Relaxed structures from a DFT study of CF3 adsorbed on Ru(0001)

They can include metastable forms and reference structures, such as a clean host or a free molecule. Learned potentials proposed many of the starting structures, and made any amorphous part.

A slab (CF3Ru64), relaxed in rev-vdW-DF2 with the first 32 atoms held:
68
Lattice="10.8425 0 0 -5.4212 9.3898 0 0 0 22.5" pbc="T T F"
Ru 0 1.565 6
Ru 2.711 1.565 6
Ru 5.421 1.565 6
Ru 8.132 1.565 6
Ru -1.355 3.912 6
Ru 1.355 3.912 6
Ru 4.066 3.912 6
Ru 6.777 3.912 6
Ru -2.711 6.26 6
Ru 0 6.26 6
Ru 2.711 6.26 6
Ru 5.421 6.26 6
Ru -4.066 8.607 6
Ru -1.355 8.607 6
Ru 1.355 8.607 6
Ru 4.066 8.607 6
Ru 1.355 0.783 8.138
Ru 4.066 0.783 8.138
Ru 6.777 0.783 8.138
Ru 9.487 0.783 8.138
Ru 0 3.13 8.138
Ru 2.711 3.13 8.138
Ru 5.421 3.13 8.138
Ru 8.132 3.13 8.138
Ru -1.355 5.477 8.138
Ru 1.355 5.477 8.138
Ru 4.066 5.477 8.138
Ru 6.777 5.477 8.138
Ru -2.711 7.825 8.138
Ru 0 7.825 8.138
Ru 2.711 7.825 8.138
Ru 5.421 7.825 8.138
Ru 0.01 1.559 10.275
Ru 2.713 1.557 10.285
Ru 5.433 1.562 10.262
Ru 8.144 1.562 10.253
Ru -1.35 3.909 10.273
Ru 1.365 3.907 10.272
Ru 4.073 3.91 10.273
Ru 6.784 3.906 10.266
Ru -2.705 6.26 10.269
Ru 0.005 6.253 10.273
Ru 2.717 6.257 10.272
Ru 5.427 6.257 10.269
Ru -4.059 8.603 10.269
Ru -1.35 8.604 10.27
Ru 1.363 8.604 10.259
Ru 4.07 8.605 10.267
Ru 1.337 0.777 12.335
Ru 4.064 0.787 12.346
Ru 9.496 0.779 12.327
Ru 0.004 3.128 12.332
Ru 2.706 3.136 12.33
Ru 8.145 3.137 12.325
Ru 5.42 3.165 12.32
Ru -1.357 5.474 12.332
Ru 1.359 5.473 12.331
Ru 4.066 5.48 12.333
Ru 6.778 5.479 12.33
Ru -2.716 7.814 12.331
Ru -0.002 7.783 12.317
Ru 2.719 7.814 12.328
Ru 5.422 7.824 12.334
Ru 6.76 0.78 12.386
C 6.294 0.79 14.437
F 4.851 0.739 14.639
F 6.656 1.902 15.135
F 1.317 9.123 15.17

A slab (CF3Ru64), relaxed in rev-vdW-DF2 with the first 32 atoms held:
68
Lattice="10.8425 0 0 -5.4212 9.3898 0 0 0 22.5" pbc="T T F"
Ru 0 1.565 6
Ru 2.711 1.565 6
Ru 5.421 1.565 6
Ru 8.132 1.565 6
Ru -1.355 3.912 6
Ru 1.355 3.912 6
Ru 4.066 3.912 6
Ru 6.777 3.912 6
Ru -2.711 6.26 6
Ru 0 6.26 6
Ru 2.711 6.26 6
Ru 5.421 6.26 6
Ru -4.066 8.607 6
Ru -1.355 8.607 6
Ru 1.355 8.607 6
Ru 4.066 8.607 6
Ru 1.355 0.783 8.138
Ru 4.066 0.783 8.138
Ru 6.777 0.783 8.138
Ru 9.487 0.783 8.138
Ru 0 3.13 8.138
Ru 2.711 3.13 8.138
Ru 5.421 3.13 8.138
Ru 8.132 3.13 8.138
Ru -1.355 5.477 8.138
Ru 1.355 5.477 8.138
Ru 4.066 5.477 8.138
Ru 6.777 5.477 8.138
Ru -2.711 7.825 8.138
Ru 0 7.825 8.138
Ru 2.711 7.825 8.138
Ru 5.421 7.825 8.138
Ru 0.003 1.557 10.286
Ru 2.723 1.561 10.263
Ru 5.433 1.562 10.253
Ru 8.141 1.559 10.275
Ru -1.345 3.907 10.272
Ru 1.362 3.91 10.274
Ru 4.074 3.906 10.266
Ru 6.781 3.909 10.273
Ru -2.706 6.253 10.273
Ru 0.007 6.257 10.272
Ru 2.717 6.257 10.269
Ru 5.427 6.259 10.269
Ru -4.061 8.604 10.27
Ru -1.348 8.604 10.258
Ru 1.359 8.605 10.267
Ru 4.072 8.603 10.269
Ru 1.353 0.786 12.346
Ru 6.785 0.779 12.328
Ru 9.469 0.777 12.335
Ru -0.005 3.136 12.33
Ru 5.435 3.137 12.326
Ru 8.135 3.129 12.332
Ru 2.708 3.164 12.321
Ru -1.352 5.473 12.332
Ru 1.356 5.481 12.333
Ru 4.067 5.479 12.33
Ru 6.775 5.475 12.333
Ru -2.712 7.784 12.317
Ru 0.008 7.815 12.329
Ru 2.711 7.824 12.335
Ru 5.416 7.813 12.331
Ru 4.049 0.781 12.386
C 3.585 0.817 14.438
F 2.147 0.708 14.643
F 3.896 1.965 15.108
F -1.342 9.193 15.196

A slab (CF3Ru64), relaxed in rev-vdW-DF2 with the first 32 atoms held:
68
Lattice="10.8425 0 0 -5.4212 9.3898 0 0 0 22.5" pbc="T T F"
Ru 0 1.565 6
Ru 2.711 1.565 6
Ru 5.421 1.565 6
Ru 8.132 1.565 6
Ru -1.355 3.912 6
Ru 1.355 3.912 6
Ru 4.066 3.912 6
Ru 6.777 3.912 6
Ru -2.711 6.26 6
Ru 0 6.26 6
Ru 2.711 6.26 6
Ru 5.421 6.26 6
Ru -4.066 8.607 6
Ru -1.355 8.607 6
Ru 1.355 8.607 6
Ru 4.066 8.607 6
Ru 1.355 0.783 8.138
Ru 4.066 0.783 8.138
Ru 6.777 0.783 8.138
Ru 9.487 0.783 8.138
Ru 0 3.13 8.138
Ru 2.711 3.13 8.138
Ru 5.421 3.13 8.138
Ru 8.132 3.13 8.138
Ru -1.355 5.477 8.138
Ru 1.355 5.477 8.138
Ru 4.066 5.477 8.138
Ru 6.777 5.477 8.138
Ru -2.711 7.825 8.138
Ru 0 7.825 8.138
Ru 2.711 7.825 8.138
Ru 5.421 7.825 8.138
Ru 0.008 1.561 10.265
Ru 2.718 1.56 10.258
Ru 5.426 1.562 10.266
Ru 8.139 1.56 10.27
Ru -1.351 3.907 10.276
Ru 1.361 3.908 10.258
Ru 4.073 3.911 10.258
Ru 6.784 3.906 10.278
Ru -2.704 6.256 10.269
Ru 0.009 6.258 10.279
Ru 2.718 6.255 10.265
Ru 5.428 6.257 10.275
Ru -4.06 8.605 10.278
Ru -1.346 8.602 10.275
Ru 1.363 8.604 10.27
Ru 4.071 8.604 10.269
Ru 1.354 0.764 12.331
Ru 4.077 0.76 12.324
Ru 6.779 0.78 12.332
Ru 9.489 0.782 12.332
Ru -0.02 3.131 12.325
Ru 5.439 3.133 12.33
Ru 8.136 3.125 12.335
Ru -1.353 5.476 12.332
Ru 1.347 5.486 12.331
Ru 4.084 5.495 12.325
Ru 6.781 5.477 12.332
Ru -2.707 7.821 12.332
Ru 0.005 7.828 12.336
Ru 2.713 7.824 12.333
Ru 5.42 7.822 12.335
Ru 2.714 3.128 12.373
C 2.703 3.127 14.48
F 1.838 2.203 15.035
F 3.93 2.841 15.045
F 2.332 4.334 15.039

A slab (CF3Ru64), relaxed in rev-vdW-DF2 with the first 32 atoms held:
68
Lattice="10.8425 0 0 -5.4212 9.3898 0 0 0 22.5" pbc="T T F"
Ru 0 1.565 6
Ru 2.711 1.565 6
Ru 5.421 1.565 6
Ru 8.132 1.565 6
Ru -1.355 3.912 6
Ru 1.355 3.912 6
Ru 4.066 3.912 6
Ru 6.777 3.912 6
Ru -2.711 6.26 6
Ru 0 6.26 6
Ru 2.711 6.26 6
Ru 5.421 6.26 6
Ru -4.066 8.607 6
Ru -1.355 8.607 6
Ru 1.355 8.607 6
Ru 4.066 8.607 6
Ru 1.355 0.783 8.138
Ru 4.066 0.783 8.138
Ru 6.777 0.783 8.138
Ru 9.487 0.783 8.138
Ru 0 3.13 8.138
Ru 2.711 3.13 8.138
Ru 5.421 3.13 8.138
Ru 8.132 3.13 8.138
Ru -1.355 5.477 8.138
Ru 1.355 5.477 8.138
Ru 4.066 5.477 8.138
Ru 6.777 5.477 8.138
Ru -2.711 7.825 8.138
Ru 0 7.825 8.138
Ru 2.711 7.825 8.138
Ru 5.421 7.825 8.138
Ru 0.005 1.562 10.265
Ru 2.718 1.56 10.27
Ru 5.429 1.561 10.264
Ru 8.137 1.561 10.259
Ru -1.348 3.91 10.258
Ru 1.364 3.907 10.277
Ru 4.071 3.906 10.277
Ru 6.782 3.909 10.257
Ru -2.703 6.255 10.264
Ru 0.006 6.256 10.276
Ru 2.717 6.256 10.269
Ru 5.429 6.258 10.277
Ru -4.058 8.604 10.27
Ru -1.35 8.604 10.269
Ru 1.361 8.604 10.277
Ru 4.075 8.603 10.278
Ru 1.359 0.78 12.332
Ru 4.068 0.781 12.332
Ru 6.771 0.76 12.328
Ru 9.496 0.761 12.328
Ru 0.023 3.133 12.326
Ru 2.713 3.124 12.336
Ru 5.405 3.133 12.327
Ru -1.339 5.491 12.328
Ru 1.36 5.476 12.333
Ru 4.068 5.476 12.332
Ru 6.767 5.49 12.327
Ru -2.709 7.823 12.333
Ru 0 7.824 12.335
Ru 2.713 7.821 12.333
Ru 5.428 7.824 12.336
Ru 8.136 3.126 12.372
C 8.145 3.081 14.479
F 9.232 2.415 15.015
F 7.045 2.452 15.03
F 8.17 4.325 15.069

A slab (CF3Ru64), relaxed in rev-vdW-DF2 with the first 32 atoms held:
68
Lattice="10.8425 0 0 -5.4212 9.3898 0 0 0 22.5" pbc="T T F"
Ru 0 1.565 6
Ru 2.711 1.565 6
Ru 5.421 1.565 6
Ru 8.132 1.565 6
Ru -1.355 3.912 6
Ru 1.355 3.912 6
Ru 4.066 3.912 6
Ru 6.777 3.912 6
Ru -2.711 6.26 6
Ru 0 6.26 6
Ru 2.711 6.26 6
Ru 5.421 6.26 6
Ru -4.066 8.607 6
Ru -1.355 8.607 6
Ru 1.355 8.607 6
Ru 4.066 8.607 6
Ru 1.355 0.783 8.138
Ru 4.066 0.783 8.138
Ru 6.777 0.783 8.138
Ru 9.487 0.783 8.138
Ru 0 3.13 8.138
Ru 2.711 3.13 8.138
Ru 5.421 3.13 8.138
Ru 8.132 3.13 8.138
Ru -1.355 5.477 8.138
Ru 1.355 5.477 8.138
Ru 4.066 5.477 8.138
Ru 6.777 5.477 8.138
Ru -2.711 7.825 8.138
Ru 0 7.825 8.138
Ru 2.711 7.825 8.138
Ru 5.421 7.825 8.138
Ru 0.007 1.558 10.259
Ru 2.715 1.557 10.262
Ru 5.429 1.561 10.274
Ru 8.139 1.56 10.273
Ru -1.35 3.914 10.275
Ru 1.363 3.91 10.27
Ru 4.071 3.912 10.285
Ru 6.78 3.906 10.271
Ru -2.7 6.256 10.274
Ru 0.01 6.255 10.27
Ru 2.718 6.257 10.268
Ru 5.426 6.256 10.275
Ru -4.064 8.598 10.254
Ru -1.352 8.605 10.266
Ru 1.364 8.604 10.27
Ru 4.075 8.604 10.266
Ru 4.102 0.77 12.321
Ru 6.784 0.78 12.334
Ru 9.479 0.781 12.329
Ru -0.027 3.148 12.317
Ru 2.721 3.132 12.346
Ru 5.436 3.131 12.331
Ru 8.132 3.128 12.331
Ru -1.35 5.481 12.334
Ru 1.355 5.487 12.331
Ru 4.076 5.495 12.335
Ru 6.78 5.475 12.332
Ru -2.707 7.811 12.324
Ru 0.005 7.823 12.33
Ru 2.714 7.826 12.335
Ru 5.42 7.817 12.33
Ru 1.371 0.798 12.386
C 1.622 1.178 14.441
F 2.255 2.47 14.652
F 2.448 0.324 15.113
F 0.492 1.263 15.19
